Relaxed structures from a DFT study of F at the asymmetric 52.2° grain boundary (3 -4 0)/(2 -11 10) (Σ75) in CsCl-type NiAl

They can include metastable forms and reference structures, such as a clean host or a free molecule. Learned potentials proposed many of the starting structures, and made any amorphous part.

A form of the boundary (Al159F8Ni159), relaxed in r2SCAN:
326
Lattice="8.5913 0 0.0062 -2.8638 14.3188 -0.0125 1.7663 -5.8843 31.761" pbc="T T T"
Al 0 0 0
Al 5.747 0 0.002
Al 0.003 14.295 -0.008
Ni -1.426 12.31 0.4
Ni 1.438 12.329 0.381
Ni 4.316 12.318 0.386
Al 0.016 10.312 0.599
Al 2.875 10.321 0.6
Al 5.742 10.308 0.601
Ni -1.416 8.291 0.823
Ni 1.44 8.299 0.832
Ni 4.294 8.296 0.841
Al 0.01 6.298 1.15
Al 2.845 6.291 1.162
Al 5.721 6.296 1.159
Ni 1.431 4.279 1.401
Ni 4.268 4.269 1.419
Ni 7.142 4.284 1.406
Al -0.019 2.279 1.637
Al 5.71 2.267 1.634
Al 2.846 2.273 1.65
Ni 1.389 0.298 2.011
Ni 4.298 0.274 1.995
Ni 7.179 0.268 2.055
Al -0.002 12.605 2.389
Al 2.873 12.611 2.373
Al 5.764 12.607 2.401
Ni -1.411 10.583 2.613
Ni 1.444 10.605 2.603
Ni 4.331 10.614 2.622
Al 0.022 8.58 2.845
Al 2.903 8.588 2.807
Al 5.722 8.582 2.809
Ni 1.406 6.58 3.237
Ni 4.256 6.572 3.157
Ni 7.207 6.584 3.16
Al -0.034 4.591 3.369
Al 2.845 4.568 3.439
Al 5.714 4.576 3.38
Ni 1.38 2.576 3.646
Ni 4.283 2.555 3.649
Ni 7.117 2.583 3.597
Al 2.783 0.582 3.936
Al 5.762 0.552 4.016
Al 8.55 0.548 4.105
Ni 4.337 12.833 4.427
Ni 1.419 12.918 4.43
Ni -1.359 12.917 4.533
Al 0.052 10.827 4.638
Al 2.868 10.911 4.585
Al 5.831 10.883 4.648
Ni -1.495 8.833 4.726
Ni 1.585 8.828 4.713
Ni 4.32 8.899 4.874
Al 5.721 6.889 5.023
Al 2.881 6.835 5.189
Ni 1.313 4.815 5.339
Ni 4.395 4.867 5.371
Ni 7.082 4.896 5.411
Al -0.035 6.895 5.411
Al -0.13 2.909 5.549
Ni 4.167 0.88 5.731
Al 5.669 2.811 5.668
Al 2.83 2.956 5.713
Ni 1.375 0.862 6.019
Al 5.804 -1.031 6.452
Ni 0.117 9.084 6.531
Ni 4.31 11.02 6.507
Ni 1.493 11.269 6.605
Al 5.824 12.955 6.583
Al 3.031 -0.924 6.701
Ni -1.109 11.274 6.698
Al 2.685 9.26 6.79
Al 6.062 9.153 6.91
F 2.965 6.651 7.024
Al 7.816 0.993 7.29
Ni 0.981 2.887 7.543
Al 6.034 5.55 7.519
F 5.737 7.412 7.542
Ni 5.496 1.292 7.583
Ni 7.03 3.27 7.557
Al 2.332 4.98 7.603
Ni -0.1 5.244 7.589
Ni 3.061 1.711 7.697
Ni 4.462 3.766 7.726
Al 0.426 7.44 8.138
F 2.972 8.592 8.397
Al -0.088 10.084 8.576
Ni 5.935 10.814 8.667
Al 3.612 11.403 8.723
Ni 1.299 12.118 8.891
Al -1.101 12.649 8.918
Ni 8.054 -0.85 9.024
Al 5.695 -0.315 9.234
Al 1.081 1.101 9.214
Ni 3.345 0.17 9.35
F 4.238 6.873 9.405
Ni 7.154 1.691 9.517
Al 4.728 2.302 9.575
Ni 2.447 3.236 9.558
Al -0.002 3.712 9.573
Ni 6.209 4.272 9.716
Al 3.937 5.124 9.815
Ni 1.38 5.764 9.878
Al -1.044 6.278 10.016
Al 2.814 7.808 10.076
Ni 0.305 8.348 10.356
Al 6.519 9.108 10.364
Al 1.801 10.43 10.627
Ni 4.226 9.913 10.679
Ni -0.579 11.054 10.747
Al 5.67 11.814 10.86
Ni 6.159 -1.911 10.976
Al 3.753 -1.289 11.123
Ni 1.395 -0.508 11.092
Al 7.6 0.109 11.267
Ni 5.195 0.726 11.398
Al 2.826 1.478 11.388
Ni 0.438 2.11 11.442
Al 6.629 2.755 11.627
Ni 4.237 3.503 11.675
Al 1.854 4.129 11.73
Ni -0.518 4.737 11.804
Al 5.7 5.445 11.92
Ni 3.257 6.087 12.086
Al 0.904 6.75 12.107
Ni 7.109 7.455 12.174
Al 4.733 8.112 12.281
Ni 2.375 8.747 12.299
Al -0.052 9.445 12.534
Ni 6.155 10.137 12.648
Al 3.75 10.802 12.804
Al 1.842 -2.172 12.936
Ni 1.368 11.44 12.873
Ni 8.047 -1.511 13.06
Al 5.656 -0.864 13.178
Ni 3.265 -0.143 13.236
Al 0.885 0.507 13.31
Ni 7.072 1.141 13.455
Al 4.702 1.846 13.522
Ni 2.315 2.51 13.58
Al -0.062 3.152 13.675
Ni 6.154 3.834 13.772
Al 3.771 4.492 13.877
Ni 1.392 5.149 13.941
Al 7.591 5.819 14.028
Ni 5.216 6.502 14.097
Al 2.821 7.165 14.22
Ni 0.438 7.803 14.3
Al 6.646 8.485 14.423
Ni 4.268 9.143 14.536
Al 1.868 9.802 14.607
Ni -0.531 10.502 14.721
Al 5.671 11.171 14.847
Ni 6.128 -2.479 14.973
Al 3.741 -1.788 15.032
Ni 1.348 -1.117 15.117
Al 7.558 -0.462 15.253
Ni 5.168 0.222 15.348
Al 2.779 0.892 15.426
Ni 0.398 1.545 15.509
Al 6.611 2.218 15.62
Ni 4.226 2.881 15.709
Al 1.84 3.532 15.793
Ni -0.537 4.206 15.878
Al 5.676 4.879 15.962
Ni 3.291 5.531 16.047
Al 0.905 6.193 16.136
Ni 7.119 6.866 16.246
Al 4.737 7.52 16.329
Ni 2.349 8.189 16.407
Al -0.042 8.873 16.503
Ni 6.169 9.528 16.638
Al 3.776 10.199 16.724
Ni 1.389 10.89 16.783
Al 1.845 -2.76 16.909
Ni 8.048 -2.091 17.034
Al 5.649 -1.391 17.149
Ni 3.249 -0.732 17.219
Al 0.871 -0.074 17.333
Ni 7.079 0.608 17.455
Al 4.696 1.247 17.535
Ni 2.301 1.909 17.658
Al -0.075 2.593 17.728
Ni 6.125 3.262 17.815
Al 3.746 3.92 17.879
Ni 1.363 4.577 17.983
Al 7.579 5.259 18.081
Ni 5.201 5.901 18.175
Al 2.815 6.566 18.233
Ni 0.445 7.27 18.3
Al 6.632 7.904 18.445
Ni 4.252 8.554 18.519
Al 1.86 9.275 18.577
Ni -0.53 9.922 18.696
Al 5.674 10.583 18.819
Ni 6.149 -3.029 18.882
Al 3.767 -2.39 18.951
Ni 1.361 -1.726 19.107
Al 7.569 -1.034 19.221
Ni 5.142 -0.336 19.456
Al 2.784 0.299 19.475
Ni 0.407 0.956 19.581
Al 6.613 1.661 19.648
Ni 4.26 2.324 19.669
Al 1.817 2.966 19.836
Ni 8.035 3.674 19.951
Al 5.662 4.282 20.025
Ni 3.279 4.909 20.08
Al 0.887 5.657 20.128
Ni 7.079 6.301 20.313
Al 4.69 6.933 20.368
Ni 2.322 7.685 20.358
Al -0.083 8.303 20.488
Al 3.763 9.7 20.632
Ni 6.121 8.919 20.663
Ni 1.358 10.322 20.779
Al 1.846 -3.403 20.895
Ni 8.096 -2.643 21.008
Al 5.716 -2.019 21.128
Ni 3.291 -1.502 21.076
Al 0.997 -0.697 21.391
Ni 7.211 0.063 21.4
Al 4.703 0.603 21.68
Al 8.561 2.133 21.74
Ni 6.136 2.648 21.877
Al 3.579 3.287 21.941
Ni 1.307 4.139 22.04
Al 7.519 4.7 22.182
Ni 5.07 5.175 22.198
Al 2.788 6.109 22.18
Ni 0.362 6.72 22.239
F 3.279 1.538 22.35
Ni 4.171 8.242 22.405
Al 6.436 7.31 22.542
Al 1.821 8.726 22.521
Ni -0.538 9.261 22.731
Al 5.754 10.081 22.825
Ni 6.218 -3.706 22.865
Al 3.905 -2.992 23.032
Ni 1.582 -2.403 23.088
Al 7.604 -1.673 23.179
F 4.545 -0.181 23.359
Al 7.09 0.971 23.617
Ni 3.055 4.645 24.029
Ni 4.456 6.701 24.059
F 1.779 1 24.213
Al 1.483 2.861 24.237
Ni 7.616 3.167 24.166
Al 5.185 3.431 24.153
Ni 0.487 5.141 24.198
Ni 6.535 5.524 24.213
Ni 2.02 7.119 24.172
Al -0.299 7.418 24.465
F 4.551 1.76 24.731
Al 1.455 -0.742 24.845
Al 4.831 -0.849 24.965
Ni 8.626 -2.862 25.057
Al 4.486 9.335 25.054
Al 1.693 -4.543 25.173
Ni 6.023 -2.858 25.15
Ni 3.207 -2.609 25.249
Ni 7.4 -0.672 25.224
Al 1.712 9.443 25.304
Ni 6.141 7.549 25.736
Al 4.687 5.456 26.043
Ni 3.35 7.531 26.025
Al 1.848 5.6 26.087
Al 7.647 5.503 26.206
Al 7.552 1.516 26.344
Ni 0.434 3.516 26.344
Ni 3.122 3.545 26.384
Ni 6.204 3.596 26.416
Al 4.636 1.577 26.566
Al 1.796 1.522 26.732
Ni 3.197 -0.487 26.882
Ni 5.932 -0.416 27.042
Ni 9.011 -0.421 27.029
Al 1.686 -2.472 27.108
Al 7.464 -2.416 27.117
Ni 8.875 -4.506 27.222
Al 4.649 -2.5 27.17
Ni 6.097 -4.507 27.325
Ni 3.18 -4.422 27.328
Al -1.033 7.863 27.651
Al 1.754 7.859 27.739
Al 4.734 7.829 27.819
Ni 6.136 5.835 28.109
Ni 3.233 5.856 28.107
Ni 0.4 5.828 28.159
Al 4.672 3.844 28.316
Al 1.803 3.836 28.375
Al 7.551 3.82 28.386
Ni 6.11 1.831 28.518
Ni 0.31 1.827 28.595
Ni 3.26 1.839 28.598
Al 1.795 -0.17 28.946
Al 4.613 -0.176 28.949
Al 7.495 -0.168 28.911
Ni 3.186 -2.203 29.133
Ni 8.928 -2.172 29.142
Ni 6.072 -2.193 29.152
Al 1.753 -4.196 29.354
Al 4.644 -4.2 29.382
Al 7.518 -4.194 29.366
Ni 0.337 8.143 29.701
Ni 6.127 8.113 29.744
Ni 3.218 8.137 29.76
Al 1.807 6.145 30.122
Al 4.67 6.138 30.105
Al 7.535 6.132 30.118
Ni 0.374 4.128 30.349
Ni 3.249 4.142 30.336
Ni 6.086 4.133 30.355
Al 1.795 2.115 30.597
Al 4.672 2.12 30.594
Al 7.506 2.113 30.605
Ni 3.223 0.115 30.914
Ni 6.077 0.112 30.923
Ni 8.933 0.12 30.933
Al 1.774 -1.897 31.155
Al 4.641 -1.91 31.155
Al 7.501 -1.901 31.156
Ni 3.2 -3.907 31.37
Ni 6.079 -3.917 31.374
Ni 8.942 -3.899 31.356

A form of the boundary (Al159F8Ni159), relaxed in r2SCAN:
326
Lattice="8.5913 0 0.0055 -2.8638 14.3188 -0.012 1.718 -5.9111 31.8118" pbc="T T T"
Al 0 0 0
Al -0.003 14.296 -0.001
Ni -1.424 12.308 0.386
Ni 1.439 12.327 0.381
Ni 4.312 12.313 0.37
Al 0.014 10.313 0.617
Al 2.874 10.318 0.609
Al 5.742 10.307 0.612
Ni -1.415 8.294 0.836
Ni 1.438 8.301 0.846
Ni 4.293 8.299 0.855
Al 0.012 6.299 1.145
Al 2.844 6.291 1.156
Al 5.721 6.298 1.152
Ni 1.429 4.272 1.395
Ni 4.273 4.269 1.41
Ni 7.142 4.286 1.393
Al -0.022 2.279 1.635
Al 2.849 2.273 1.65
Al 5.714 2.27 1.63
Ni 1.38 0.291 2.019
Ni 4.305 0.271 1.981
Ni 7.183 0.272 2.042
Al 0.001 12.6 2.383
Al 2.878 12.605 2.36
Al 5.753 12.603 2.373
Ni -1.419 10.595 2.64
Ni 1.449 10.606 2.626
Ni 4.33 10.608 2.637
Al 2.902 8.587 2.824
Al 5.721 8.586 2.823
Al 0.017 8.589 2.868
Ni 1.402 6.588 3.239
Ni 4.26 6.567 3.159
Ni 7.206 6.59 3.153
Al -0.037 4.591 3.361
Al 2.839 4.578 3.423
Al 5.723 4.576 3.375
Ni 1.365 2.57 3.633
Ni 4.3 2.562 3.635
Ni 7.123 2.579 3.604
Al 2.808 0.58 3.908
Al 5.76 0.557 3.996
Al 8.53 0.526 4.13
Ni 4.313 12.843 4.363
Ni -1.391 12.917 4.446
Ni 1.457 12.903 4.412
Al 2.883 10.911 4.619
Ni 1.591 8.832 4.739
Ni -1.517 8.852 4.748
Al 0.051 10.838 4.668
Al 5.812 10.93 4.684
Ni 4.327 8.897 4.896
Al 5.727 6.884 5.028
Al 2.884 6.834 5.196
Ni 1.284 4.831 5.335
Ni 4.416 4.857 5.368
Ni 7.094 4.887 5.41
Al -0.042 6.908 5.418
Al -0.114 2.899 5.565
Al 2.822 2.993 5.618
Ni 4.173 0.863 5.731
Al 5.677 2.794 5.671
Ni 1.468 0.896 5.929
Al 2.927 -1.045 6.498
Al 5.89 -1.023 6.463
Ni 0.1 9.091 6.542
Ni 5.75 13.085 6.513
Ni 4.35 11.025 6.564
Ni 1.498 11.277 6.643
Ni -1.24 11.238 6.681
Al 2.711 9.274 6.803
Al 6.024 9.12 6.931
F 2.965 6.602 7.021
Al 7.888 0.875 7.263
Al 6.014 5.502 7.506
Ni 5.527 1.297 7.612
Ni 0.997 2.82 7.573
Ni 7.055 3.222 7.557
Al 2.311 4.948 7.619
Ni -0.103 5.217 7.615
F 5.735 7.374 7.56
Al 3.042 1.559 7.695
Ni 4.421 3.701 7.725
Al 0.419 7.436 8.145
F 2.933 8.545 8.394
Al -0.155 10.098 8.572
Ni 5.881 10.788 8.702
Al 3.532 11.407 8.725
Al 1.655 -1.599 8.809
Ni 1.192 12.134 8.931
Ni 7.955 -0.9 9.063
Al 5.614 -0.324 9.258
Al 0.959 1.064 9.37
F 4.219 6.843 9.418
Ni 3.283 0.232 9.513
Ni 7.146 1.674 9.512
Al 4.772 2.3 9.647
Ni 2.473 3.108 9.591
Al 0.009 3.688 9.595
Ni 6.219 4.263 9.696
Al 3.916 5.086 9.823
Ni 1.368 5.738 9.891
Al -1.055 6.265 10.021
Al 2.794 7.784 10.087
Ni 0.264 8.35 10.361
Al 6.484 9.101 10.381
Al 1.751 10.415 10.632
Ni 4.177 9.9 10.685
Ni -0.63 11.084 10.727
Al 5.631 11.801 10.877
Ni 6.121 -1.928 10.989
Al 3.726 -1.324 11.181
Ni 1.37 -0.567 11.157
Al 7.562 0.088 11.286
Ni 5.154 0.697 11.446
Al 2.787 1.475 11.488
Ni 0.385 2.105 11.513
Al 6.607 2.746 11.645
Ni 4.209 3.499 11.705
Al 1.832 4.112 11.751
Ni -0.534 4.73 11.818
Al 5.68 5.433 11.925
Ni 3.23 6.073 12.096
Al 0.88 6.742 12.115
Ni 7.083 7.442 12.182
Al 4.701 8.102 12.295
Ni 2.341 8.739 12.312
Al -0.087 9.443 12.538
Ni 6.126 10.122 12.659
Al 3.728 10.787 12.822
Ni 1.356 11.412 12.902
Al 1.818 -2.202 12.973
Ni 8.029 -1.521 13.085
Al 5.635 -0.886 13.21
Ni 3.232 -0.166 13.289
Al 0.852 0.493 13.352
Ni 7.036 1.129 13.472
Al 4.673 1.836 13.559
Ni 2.282 2.505 13.637
Al -0.094 3.147 13.711
Ni 6.123 3.824 13.789
Al 3.742 4.483 13.9
Ni 1.368 5.142 13.966
Al 7.567 5.806 14.042
Ni 5.19 6.488 14.106
Al 2.794 7.155 14.235
Ni 0.409 7.791 14.311
Al 6.62 8.471 14.436
Ni 4.243 9.132 14.561
Al 1.843 9.785 14.632
Ni -0.556 10.48 14.748
Al 5.648 11.159 14.869
Ni 6.111 -2.491 14.996
Al 3.719 -1.81 15.062
Ni 1.327 -1.129 15.152
Al 7.534 -0.469 15.282
Ni 5.142 0.209 15.375
Al 2.753 0.88 15.467
Ni 0.374 1.538 15.547
Al 6.585 2.203 15.647
Ni 4.199 2.866 15.74
Al 1.814 3.525 15.832
Ni -0.563 4.193 15.903
Al 5.652 4.861 15.975
Ni 3.267 5.519 16.067
Al 0.88 6.182 16.16
Ni 7.092 6.847 16.259
Al 4.713 7.505 16.339
Ni 2.324 8.176 16.432
Al -0.068 8.854 16.525
Ni 6.139 9.514 16.655
Al 3.747 10.195 16.745
Ni 1.354 10.876 16.81
Al 1.817 -2.773 16.937
Ni 8.021 -2.095 17.058
Al 5.623 -1.4 17.175
Ni 3.223 -0.747 17.246
Al 0.846 -0.086 17.371
Ni 7.057 0.595 17.495
Al 4.672 1.23 17.571
Ni 2.276 1.897 17.701
Al -0.101 2.579 17.764
Ni 6.098 3.243 17.84
Al 3.723 3.903 17.907
Ni 1.343 4.561 18.017
Al 7.56 5.238 18.095
Ni 5.184 5.88 18.17
Al 2.793 6.55 18.248
Ni 0.43 7.256 18.335
Al 6.614 7.893 18.455
Ni 4.234 8.552 18.518
Al 1.831 9.271 18.596
Ni -0.563 9.906 18.721
Al 5.648 10.587 18.834
Ni 6.11 -3.026 18.905
Al 3.737 -2.402 18.985
Ni 1.339 -1.737 19.147
Al 7.553 -1.058 19.268
Ni 5.125 -0.354 19.494
Al 2.765 0.283 19.512
Ni 0.383 0.943 19.624
Al 6.585 1.643 19.691
Ni 4.236 2.312 19.711
Al 1.786 2.952 19.882
Ni 8 3.655 19.988
Al 5.634 4.273 20.056
Ni 3.257 4.886 20.102
Al 0.859 5.639 20.161
Ni 7.08 6.28 20.293
Al 4.679 6.91 20.318
Ni 2.311 7.688 20.361
Al -0.096 8.298 20.52
Ni 6.096 8.952 20.649
Al 3.739 9.709 20.625
Ni 1.345 10.314 20.817
Al 1.835 -3.416 20.93
Ni 8.096 -2.698 21.079
Ni 3.289 -1.515 21.121
Al 5.714 -2.03 21.174
Al 0.982 -0.716 21.426
Ni 7.202 0.035 21.445
Al 4.671 0.601 21.72
Al 8.52 2.121 21.785
Ni 6.098 2.647 21.915
Al 3.55 3.299 21.984
Ni 1.247 4.122 22.11
Al 7.456 4.697 22.212
Ni 4.993 5.277 22.215
Al 2.694 6.085 22.16
Ni 0.319 6.711 22.294
Ni 4.183 8.154 22.294
F 3.247 1.542 22.388
Al 6.507 7.322 22.437
Al 1.851 8.709 22.549
Ni -0.489 9.285 22.743
Ni 6.273 -3.749 22.876
Al 5.81 9.984 22.997
Al 3.934 -3.022 23.082
Ni 1.585 -2.403 23.104
Al 7.62 -1.713 23.234
F 4.533 -0.16 23.412
Al 7.047 0.949 23.661
Ni 3.045 4.684 24.082
Al 4.423 6.827 24.111
F 1.73 1.011 24.246
Ni 7.569 3.168 24.192
Al 5.155 3.438 24.187
Ni 0.411 5.163 24.249
Ni 6.469 5.565 24.233
Ni 1.939 7.089 24.195
Al 1.452 2.883 24.3
Al -0.422 7.51 24.544
F 4.501 1.784 24.786
Al 1.442 -0.735 24.875
Al 4.755 -0.888 25.003
Ni 8.706 -2.852 25.125
Ni 5.967 -2.892 25.164
Ni 3.116 -2.64 25.243
Ni 1.715 -4.7 25.293
Ni 7.366 -0.706 25.264
Al 1.575 9.408 25.343
Al 4.539 9.43 25.308
Ni 5.998 7.489 25.878
Al 1.789 5.591 26.136
Ni 3.293 7.522 26.075
Al 4.643 5.392 26.189
Al 7.58 5.487 26.241
Al 7.508 1.477 26.389
Ni 0.371 3.498 26.396
Ni 3.05 3.529 26.439
Ni 6.182 3.554 26.472
Al 4.582 1.551 26.611
Al 1.739 1.501 26.779
Ni 3.139 -0.512 26.911
Al 1.654 -2.545 27.122
Al 7.415 -2.453 27.138
Ni 8.983 -0.467 27.059
Ni 5.875 -0.447 27.068
Al 4.583 -2.526 27.188
Ni 3.153 -4.458 27.443
Ni 6.009 -4.518 27.395
Ni 8.857 -4.532 27.361
Al -1.065 7.86 27.676
Al 1.706 7.828 27.81
Al 4.657 7.805 27.898
Ni 0.343 5.806 28.203
Ni 3.166 5.823 28.172
Ni 6.101 5.816 28.173
Al 1.743 3.809 28.432
Al 4.626 3.807 28.383
Al 7.503 3.794 28.445
Ni 3.206 1.818 28.647
Ni 6.064 1.797 28.568
Ni 0.259 1.795 28.654
Al 7.448 -0.204 28.938
Al 1.745 -0.201 28.984
Al 4.564 -0.202 28.983
Ni 3.136 -2.223 29.169
Ni 6.016 -2.221 29.181
Ni 8.885 -2.21 29.166
Al 1.712 -4.217 29.433
Al 4.588 -4.22 29.446
Al 7.465 -4.215 29.423
Ni 0.283 8.114 29.764
Ni 3.16 8.114 29.826
Ni 6.085 8.094 29.787
Al 1.752 6.116 30.176
Al 4.616 6.112 30.157
Al 7.488 6.106 30.171
Ni 0.324 4.099 30.413
Ni 3.193 4.116 30.397
Ni 6.037 4.113 30.411
Al 1.744 2.087 30.654
Al 4.621 2.094 30.651
Al 7.454 2.086 30.662
Ni 3.173 0.086 30.952
Ni 6.028 0.084 30.96
Ni 8.881 0.091 30.97
Al 1.724 -1.922 31.195
Al 4.592 -1.933 31.197
Al 7.451 -1.928 31.189
Ni 3.154 -3.928 31.436
Ni 6.027 -3.942 31.426
Ni 8.89 -3.923 31.42
Al 7.469 -5.911 31.808
